Relaxed structures: Al0.125Ga0.875As/In0.6875Ga0.3125As0.5P0.5 on GaAs(001)

Each layer is strained to the substrate's lattice, and an alloy is one quasirandom cell.

A superlattice of the two layers (Al4As38Ga26In18P10), relaxed in r2SCAN:
96
Lattice="7.9917 0 0 0 7.9917 0 0 0 35.0988" pbc="T T T"
Al 7.971 7.933 0.743
Ga 4.02 4.023 0.792
Ga 7.963 4.053 0.764
Ga 4.01 7.972 0.781
As 1.985 7.964 2.148
As 1.99 4.025 2.154
As 5.999 4.005 2.207
As 6.003 7.985 2.186
Ga 1.991 1.998 3.536
Al 5.999 1.992 3.581
Ga 1.999 5.996 3.588
Ga 5.992 5.999 3.598
As 0.009 1.998 4.971
As 3.986 1.998 4.958
As 0.003 5.996 4.99
As 3.992 5.995 4.99
Ga 0.005 0.004 6.382
Ga 3.99 0.007 6.377
Ga 0.005 3.993 6.381
Ga 3.991 3.99 6.377
As 1.999 0.002 7.784
As 5.992 0.004 7.777
As 2 3.996 7.785
As 5.991 3.993 7.778
Ga 2 1.998 9.183
Ga 5.993 1.999 9.182
Ga 1.999 5.995 9.182
Ga 5.993 5.994 9.18
As 0.001 1.993 10.582
As 3.995 1.996 10.587
As 0.003 6 10.587
As 3.994 5.998 10.589
Al 0.001 0.004 11.995
Ga 3.995 0.002 11.999
Ga 0.005 3.993 11.975
Ga 3.992 3.996 11.985
As 1.996 0.012 13.406
As 5.996 0.009 13.398
As 1.995 3.988 13.394
As 5.997 3.99 13.371
Ga 2.002 2.005 14.835
Al 5.99 2.013 14.797
Ga 1.995 5.991 14.79
Ga 5.998 5.981 14.773
As 4.02 2.03 16.211
As 7.969 2.018 16.202
As 4.004 5.967 16.155
As 7.986 5.982 16.173
In 4.036 7.966 17.769
In 7.954 7.982 17.801
In 4.001 4.03 17.866
In 7.99 4.013 17.853
As 2.016 0.002 19.333
P 1.995 4.009 19.361
As 6.002 4.091 19.524
As 5.976 7.897 19.474
In 2.028 2.036 20.895
In 1.984 5.972 20.916
In 5.964 1.975 21.018
Ga 6.015 6.018 21.011
P 7.929 6.069 22.381
As 0.051 1.903 22.527
As 4.058 5.978 22.482
As 3.943 2.016 22.63
In 0.01 4.074 23.917
Ga 0.06 7.886 23.871
Ga 3.936 7.944 23.927
Ga 3.985 4.043 23.984
As 6.01 7.965 25.213
P 5.91 4.017 25.304
P 1.984 7.856 25.289
P 2.08 4.11 25.377
In 1.984 1.968 26.742
In 6.019 2.016 26.788
Ga 2.013 6.002 26.78
In 5.972 5.974 26.85
P 0.116 5.978 28.189
P 3.872 6 28.232
P 0.011 2.013 28.308
As 3.996 1.992 28.369
In 0.05 4.036 29.803
In 0.004 7.953 29.752
In 3.946 4.089 29.873
In 3.998 7.897 29.866
P 1.974 4.026 31.403
As 6.018 4.132 31.433
As 1.963 7.982 31.409
As 6.035 7.852 31.453
In 5.998 2.002 32.899
In 1.993 2.052 32.929
In 1.936 5.962 32.988
Ga 6.052 5.985 33.008
As 4.005 2.008 34.536
As 7.983 2.006 34.547
As 4.081 5.991 34.451
P 7.897 5.984 34.487
